Relaxed surfaces of Ti2ZnN (Cmcm)

Miller indices refer to the conventional cell with roughly a = 3.0 Å, b = 16.2 Å, c = 4.1 Å. A slab's termination, or an adsorbate's site, needn't be the most stable one. Unless it was free, the lattice is the bulk crystal's, which may come from another functional.

A (010) slab (4 N, 8 Ti and 4 Zn atoms), relaxed in RPBE:
16
Lattice="3.0272 0 0 0 4.2071 0 0 0 29.8444" pbc="T T F"
Zn 0 1.052 7.332
Ti 1.514 3.155 8.547
N 0 3.155 9.963
Ti 0 1.052 10.176
Ti 1.514 3.155 11.422
N 1.514 1.052 11.635
Ti 0 1.052 13.053
Zn 1.514 3.155 14.246
Zn 1.514 1.052 15.598
Ti 0 3.155 16.791
N 1.514 3.155 18.209
Ti 1.514 1.052 18.422
Ti 0 3.155 19.668
N 0 1.052 19.881
Ti 1.514 1.052 21.297
Zn 0 3.155 22.512

A (010) slab with H added as an adsorbate (1 H, 16 N, 32 Ti and 16 Zn atoms), relaxed in RPBE with the first 32 atoms held:
65
Lattice="6.0544 4.2071 0 -6.0544 4.2071 0 0 0 29.8444" pbc="T T F"
Zn 0 1.052 6.082
Zn -3.027 5.259 6.082
Zn 0 5.259 6.082
Zn 3.027 5.259 6.082
Ti -4.541 3.155 7.297
Ti -1.514 3.155 7.297
Ti 1.514 3.155 7.297
Ti 4.541 3.155 7.297
N -3.027 3.155 8.713
N 0 3.155 8.713
N 3.027 3.155 8.713
N 0 7.362 8.713
Ti 0 1.052 8.926
Ti -3.027 5.259 8.926
Ti 0 5.259 8.926
Ti 3.027 5.259 8.926
Ti -4.541 3.155 10.172
Ti -1.514 3.155 10.172
Ti 1.514 3.155 10.172
Ti 4.541 3.155 10.172
N -1.514 1.052 10.385
N 1.514 1.052 10.385
N -1.514 5.259 10.385
N 1.514 5.259 10.385
Ti 0 1.052 11.803
Ti -3.027 5.259 11.803
Ti 0 5.259 11.803
Ti 3.027 5.259 11.803
Zn -4.541 3.155 12.996
Zn -1.514 3.155 12.996
Zn 1.514 3.155 12.996
Zn 4.541 3.155 12.996
Zn 1.515 1.052 14.346
Zn -1.516 5.26 14.344
Zn 1.513 5.26 14.344
Zn 4.536 5.259 14.346
Ti -3.031 3.157 15.533
Ti -0.002 3.157 15.528
Ti 3.025 3.156 15.532
Ti -0.002 7.364 15.535
N 1.517 3.156 16.95
N -4.541 3.159 16.959
N -1.523 3.156 16.95
N 4.537 3.159 16.958
Ti 1.512 1.054 17.176
Ti -1.52 5.263 17.167
Ti 1.514 5.263 17.166
Ti 4.536 5.261 17.175
Ti -3.03 3.158 18.42
Ti -0.003 3.167 18.385
Ti 3.024 3.159 18.418
Ti -0.004 7.361 18.406
N -0.003 1.059 18.625
N -3.029 5.262 18.62
N -0.002 5.26 18.621
N 3.023 5.262 18.619
Ti -1.531 5.242 20.05
Ti 1.526 5.232 20.05
Ti -1.497 1.076 20.064
Ti 1.491 1.088 20.064
Zn -0.017 3.252 21.239
Zn 0.004 7.277 21.226
Zn -3.071 3.162 21.25
Zn 3.07 3.162 21.257
H -0.006 1.279 21.381

A (010) slab with H added as an adsorbate (1 H, 16 N, 32 Ti and 16 Zn atoms), relaxed in RPBE with the first 32 atoms held:
65
Lattice="6.0544 4.2071 0 -6.0544 4.2071 0 0 0 29.8444" pbc="T T F"
Zn 0 1.052 6.082
Zn -3.027 5.259 6.082
Zn 0 5.259 6.082
Zn 3.027 5.259 6.082
Ti -4.541 3.155 7.297
Ti -1.514 3.155 7.297
Ti 1.514 3.155 7.297
Ti 4.541 3.155 7.297
N -3.027 3.155 8.713
N 0 3.155 8.713
N 3.027 3.155 8.713
N 0 7.362 8.713
Ti 0 1.052 8.926
Ti -3.027 5.259 8.926
Ti 0 5.259 8.926
Ti 3.027 5.259 8.926
Ti -4.541 3.155 10.172
Ti -1.514 3.155 10.172
Ti 1.514 3.155 10.172
Ti 4.541 3.155 10.172
N -1.514 1.052 10.385
N 1.514 1.052 10.385
N -1.514 5.259 10.385
N 1.514 5.259 10.385
Ti 0 1.052 11.803
Ti -3.027 5.259 11.803
Ti 0 5.259 11.803
Ti 3.027 5.259 11.803
Zn -4.541 3.155 12.996
Zn -1.514 3.155 12.996
Zn 1.514 3.155 12.996
Zn 4.541 3.155 12.996
Zn -4.541 5.257 14.344
Zn -1.503 5.258 14.345
Zn 1.514 5.259 14.344
Zn 4.53 5.258 14.345
Ti 0.001 3.146 15.532
Ti 3.027 3.146 15.532
Ti -3.027 3.166 15.539
Ti 0 7.373 15.539
N -1.514 3.147 16.958
N 1.514 3.136 16.953
N -1.513 7.354 16.958
N 1.514 7.355 16.957
Ti -4.541 5.25 17.18
Ti -1.52 5.25 17.167
Ti 4.547 5.25 17.167
Ti 1.514 5.25 17.156
Ti -3.033 3.146 18.422
Ti 0.004 3.141 18.408
Ti 3.023 3.141 18.408
Ti 0.006 7.353 18.422
N 0.005 1.048 18.642
N -3.032 5.255 18.642
N -0.004 5.25 18.608
N 3.032 5.25 18.608
Ti 1.514 5.164 20.002
Ti -1.489 5.252 20.043
Ti 4.516 5.252 20.043
Ti -4.541 5.169 20.103
Zn -3.043 3.074 21.253
Zn -0.076 3.122 21.251
Zn 3.103 3.122 21.251
Zn 0.016 7.281 21.253
H -4.541 4.127 21.757
